Relaxed surfaces of Fe4As5Se3 (P1)

Miller indices refer to the conventional cell with roughly a = 6.0 Å, b = 5.9 Å, c = 6.0 Å, alpha = 90.0°, beta = 116.9°, gamma = 90.0°. A slab's termination, or an adsorbate's site, needn't be the most stable one. Unless it was free, the lattice is the bulk crystal's, which may come from another functional.

A (100) slab (10 As, 8 Fe and 6 Se atoms, net moment 0.1 μB), relaxed in r2SCAN with the first 12 atoms held:
24
Lattice="5.9057 0 0 -0.0209 5.9777 0 0 0 23.2978" pbc="T T F"
As 5.072 2.197 9.762
As 3.745 5.12 9.794
Fe 2.979 1.34 10.3
Fe -0.002 4.333 10.301
Se 0.784 0.559 10.79
As 2.168 3.548 10.8
Se 3.736 0.867 12.497
Se 5.149 3.838 12.505
Fe 0.029 0.075 13.006
Fe 2.962 3.059 13.014
As 2.132 5.206 13.55
As 0.863 2.218 13.567
Se 5.193 0.437 6.897
Se 3.713 3.429 6.905
Fe 5.851 2.605 7.61
Fe 3.033 5.601 7.638
As 2.212 1.78 8.015
As 0.767 4.757 7.994
As 3.778 2.622 15.366
As 5.138 5.647 15.426
Fe 0.103 1.806 15.699
Fe 2.921 4.761 15.664
As 2.222 0.945 16.169
Se 0.809 3.944 16.384

A (100) slab (10 As, 8 Fe and 6 Se atoms, net moment 0.1 μB), relaxed in r2SCAN with the first 12 atoms held:
24
Lattice="5.9057 0 0 -0.0209 5.9777 0 0 0 23.2978" pbc="T T F"
Se 5.193 0.437 5.647
Se 3.713 3.429 5.655
Fe 5.851 2.605 6.36
Fe 3.033 5.601 6.388
As 0.767 4.757 6.744
As 2.212 1.78 6.765
As 5.072 2.197 8.512
As 3.745 5.12 8.544
Fe 2.979 1.34 9.05
Fe -0.002 4.333 9.051
Se 0.784 0.559 9.54
As 2.168 3.548 9.55
Se 3.736 0.895 11.252
Se 5.154 3.866 11.264
Fe 0.011 0.079 11.729
Fe 2.978 3.076 11.742
As 0.905 2.201 12.236
As 2.091 5.198 12.19
As 3.771 2.633 14.106
As 5.129 5.656 14.132
Fe 2.904 4.771 14.324
Fe 0.106 1.812 14.371
As 2.212 0.942 14.865
Se 0.802 3.944 15.061

A (100) slab (10 As, 8 Fe and 6 Se atoms), relaxed in r2SCAN with the first 12 atoms held:
24
Lattice="5.9057 0 0 -0.0209 5.9777 0 0 0 23.2978" pbc="T T F"
Se 0.809 3.944 5.664
As 2.222 0.945 5.879
Fe 0.103 1.806 6.349
Fe 2.921 4.761 6.384
As 5.138 5.647 6.622
As 3.778 2.622 6.682
As 0.863 2.218 8.481
As 2.132 5.206 8.498
Fe 0.029 0.075 9.042
Fe 2.962 3.059 9.033
Se 5.149 3.838 9.542
Se 3.736 0.867 9.55
As 2.164 3.504 11.25
Se 0.788 0.515 11.259
Fe 2.979 1.311 11.758
Fe 0.008 4.299 11.772
As 3.781 5.116 12.148
As 5.037 2.194 12.167
As 2.219 1.777 14.018
As 0.773 4.756 14.035
Fe 5.841 2.607 14.344
Fe 3.045 5.601 14.323
Se 5.19 0.45 15.083
Se 3.714 3.444 15.082

A (100) slab with H added as an adsorbate (20 As, 16 Fe, 1 H and 12 Se atoms, net moment 0.9 μB), relaxed in r2SCAN with the first 24 atoms held:
49
Lattice="5.8848 5.9777 0 -5.9266 5.9777 0 0 0 23.2978" pbc="T T F"
Se -0.734 6.415 5.647
Se 5.172 6.415 5.647
Se -2.193 3.429 5.655
Se -2.214 9.407 5.655
Fe -0.054 2.605 6.36
Fe -2.873 5.601 6.388
Fe 3.033 5.601 6.388
Fe -0.075 8.582 6.36
As 0.767 4.757 6.744
As 0.746 10.735 6.744
As -3.715 7.758 6.765
As 2.191 7.758 6.765
As -0.834 2.197 8.512
As -2.16 5.12 8.544
As 3.745 5.12 8.544
As -0.855 8.175 8.512
Fe -2.948 7.318 9.05
Fe 2.958 7.318 9.05
Fe -0.002 4.333 9.051
Fe -0.022 10.311 9.051
Se -5.143 6.536 9.54
Se 0.763 6.536 9.54
As 2.168 3.548 9.55
As 2.148 9.526 9.55
Se -0.756 3.871 11.25
Se -2.188 6.867 11.251
Se 3.718 6.871 11.253
Se -0.771 9.842 11.263
Fe 0.026 0.093 11.766
Fe -2.927 3.072 11.764
Fe 2.972 3.068 11.77
Fe -0.004 6.056 11.752
As -3.811 5.179 12.142
As 0.892 2.219 12.182
As 2.094 5.199 12.197
As 0.883 8.172 12.227
As -2.154 2.587 14.089
As -0.749 5.638 14.116
As 5.13 5.63 14.096
As -2.161 8.607 14.098
Fe 0.1 1.817 14.336
Fe -2.978 4.726 14.303
Fe 2.894 4.76 14.333
Fe 0.085 7.774 14.369
As 2.189 6.903 14.917
As -3.696 6.892 14.96
Se 0.8 3.943 15.094
Se 0.783 9.908 15.066
H -3.366 7.004 16.438

A (100) slab with H added as an adsorbate (20 As, 16 Fe, 1 H and 12 Se atoms, net moment 0.9 μB), relaxed in r2SCAN with the first 24 atoms held:
49
Lattice="5.8848 5.9777 0 -5.9266 5.9777 0 0 0 23.2978" pbc="T T F"
Se -0.734 6.415 5.647
Se 5.172 6.415 5.647
Se -2.193 3.429 5.655
Se -2.214 9.407 5.655
Fe -0.054 2.605 6.36
Fe -2.873 5.601 6.388
Fe 3.033 5.601 6.388
Fe -0.075 8.582 6.36
As 0.767 4.757 6.744
As 0.746 10.735 6.744
As -3.715 7.758 6.765
As 2.191 7.758 6.765
As -0.834 2.197 8.512
As -2.16 5.12 8.544
As 3.745 5.12 8.544
As -0.855 8.175 8.512
Fe -2.948 7.318 9.05
Fe 2.958 7.318 9.05
Fe -0.002 4.333 9.051
Fe -0.022 10.311 9.051
Se -5.143 6.536 9.54
Se 0.763 6.536 9.54
As 2.168 3.548 9.55
As 2.148 9.526 9.55
Se 3.715 6.862 11.246
Se -0.752 3.862 11.259
Se -2.192 6.868 11.254
Se -0.775 9.846 11.261
Fe 0.014 0.076 11.716
Fe -2.927 3.071 11.739
Fe -0.01 6.054 11.73
Fe 2.97 3.084 11.771
As 0.891 2.2 12.227
As -3.819 5.191 12.192
As 2.101 5.205 12.241
As 0.887 8.175 12.223
As -2.153 2.61 14.101
As -0.774 5.607 14.097
As 5.093 5.642 14.095
As -2.176 8.505 14.058
Fe 2.936 4.731 14.325
Fe -3.023 4.751 14.336
Fe 0.081 7.747 14.343
Fe 0.098 1.8 14.374
As 2.188 6.853 14.83
Se 0.806 3.955 15.026
As -3.735 6.879 14.963
Se 0.746 9.893 15.043
H 3.527 3.688 15.39

A (100) slab (20 As, 16 Fe and 12 Se atoms, net moment 0.1 μB), relaxed in r2SCAN with the first 24 atoms held:
48
Lattice="5.8848 5.9777 0 -5.9266 5.9777 0 0 0 23.2978" pbc="T T F"
Se -0.734 6.415 5.647
Se 5.172 6.415 5.647
Se -2.193 3.429 5.655
Se -2.214 9.407 5.655
Fe -0.054 2.605 6.36
Fe -2.873 5.601 6.388
Fe 3.033 5.601 6.388
Fe -0.075 8.582 6.36
As 0.767 4.757 6.744
As 0.746 10.735 6.744
As -3.715 7.758 6.765
As 2.191 7.758 6.765
As -0.834 2.197 8.512
As -2.16 5.12 8.544
As 3.745 5.12 8.544
As -0.855 8.175 8.512
Fe -2.948 7.318 9.05
Fe 2.958 7.318 9.05
Fe -0.002 4.333 9.051
Fe -0.022 10.311 9.051
Se -5.143 6.536 9.54
Se 0.763 6.536 9.54
As 2.168 3.548 9.55
As 2.148 9.526 9.55
Se -0.751 3.865 11.262
Se -2.19 6.871 11.252
Se 3.715 6.871 11.252
Se -0.772 9.842 11.263
Fe 0.012 0.077 11.73
Fe -2.927 3.072 11.742
Fe 2.977 3.073 11.742
Fe -0.01 6.055 11.73
As 0.905 2.199 12.228
As -3.814 5.195 12.191
As 2.091 5.196 12.189
As 0.885 8.177 12.234
As -2.136 2.628 14.102
As -0.773 5.651 14.13
As 5.132 5.65 14.125
As -2.161 8.604 14.104
Fe -3.002 4.765 14.325
Fe 2.902 4.767 14.324
Fe 0.108 1.809 14.369
Fe 0.084 7.786 14.37
As -3.709 6.912 14.885
As 2.193 6.917 14.873
Se 0.802 3.94 15.068
Se 0.777 9.918 15.063

A (100) slab with O added as an adsorbate (20 As, 16 Fe, 1 O and 12 Se atoms, net moment 1.9 μB), relaxed in r2SCAN with the first 24 atoms held:
49
Lattice="5.8848 5.9777 0 -5.9266 5.9777 0 0 0 23.2978" pbc="T T F"
Se -0.734 6.415 5.647
Se 5.172 6.415 5.647
Se -2.193 3.429 5.655
Se -2.214 9.407 5.655
Fe -0.054 2.605 6.36
Fe -2.873 5.601 6.388
Fe 3.033 5.601 6.388
Fe -0.075 8.582 6.36
As 0.767 4.757 6.744
As 0.746 10.735 6.744
As -3.715 7.758 6.765
As 2.191 7.758 6.765
As -0.834 2.197 8.512
As -2.16 5.12 8.544
As 3.745 5.12 8.544
As -0.855 8.175 8.512
Fe -2.948 7.318 9.05
Fe 2.958 7.318 9.05
Fe -0.002 4.333 9.051
Fe -0.022 10.311 9.051
Se -5.143 6.536 9.54
Se 0.763 6.536 9.54
As 2.168 3.548 9.55
As 2.148 9.526 9.55
Se -2.185 6.862 11.236
Se -0.782 9.846 11.245
Se -0.752 3.865 11.264
Se 3.702 6.856 11.256
Fe 0.016 0.076 11.738
Fe -0.006 6.06 11.747
Fe -2.937 3.068 11.755
Fe 2.975 3.082 11.763
As 0.901 2.211 12.236
As -3.816 5.195 12.194
As 2.109 5.215 12.276
As 0.844 8.212 12.252
As 5.185 5.63 14.049
As -2.143 8.559 14.047
As -2.091 2.656 14.067
As -0.788 5.644 14.133
Fe -3.018 4.771 14.34
Fe 0.04 7.792 14.332
Fe 0.101 1.796 14.356
Fe 2.956 4.807 14.543
As 2.137 7.04 14.815
As -3.719 6.926 14.883
Se 0.74 3.896 15.068
Se 0.749 9.903 15.081
O 2.807 5.961 16.022

A (100) slab (20 As, 16 Fe and 12 Se atoms, net moment 1.7 μB), relaxed in r2SCAN with the first 24 atoms held:
48
Lattice="5.8848 5.9777 0 -5.9266 5.9777 0 0 0 23.2978" pbc="T T F"
Se -0.734 6.415 5.647
Se 5.172 6.415 5.647
Se -2.193 3.429 5.655
Se -2.214 9.407 5.655
Fe -0.054 2.605 6.36
Fe -2.873 5.601 6.388
Fe 3.033 5.601 6.388
Fe -0.075 8.582 6.36
As 0.767 4.757 6.744
As 0.746 10.735 6.744
As -3.715 7.758 6.765
As 2.191 7.758 6.765
As -0.834 2.197 8.512
As -2.16 5.12 8.544
As 3.745 5.12 8.544
As -0.855 8.175 8.512
Fe -2.948 7.318 9.05
Fe 2.958 7.318 9.05
Fe -0.002 4.333 9.051
Fe -0.022 10.311 9.051
Se -5.143 6.536 9.54
Se 0.763 6.536 9.54
As 2.168 3.548 9.55
As 2.148 9.526 9.55
Se -2.192 6.868 11.241
Se 3.717 6.871 11.246
Se -0.752 3.866 11.259
Se -0.773 9.85 11.26
Fe -0.013 6.062 11.741
Fe 0.017 0.08 11.756
Fe -2.93 3.076 11.754
Fe 2.978 3.088 11.791
As 0.897 2.204 12.236
As -3.816 5.195 12.201
As 2.09 5.224 12.202
As 0.874 8.187 12.212
As -2.121 2.615 14.096
As -0.777 5.615 14.115
As 5.147 5.624 14.132
As -2.153 8.526 14.06
Fe -3.003 4.744 14.335
Fe 0.085 7.747 14.344
Fe 0.108 1.783 14.371
Fe 2.928 4.717 14.365
As 2.194 6.879 14.78
As -3.723 6.887 14.895
Se 0.784 3.914 15.086
Se 0.781 9.881 15.07
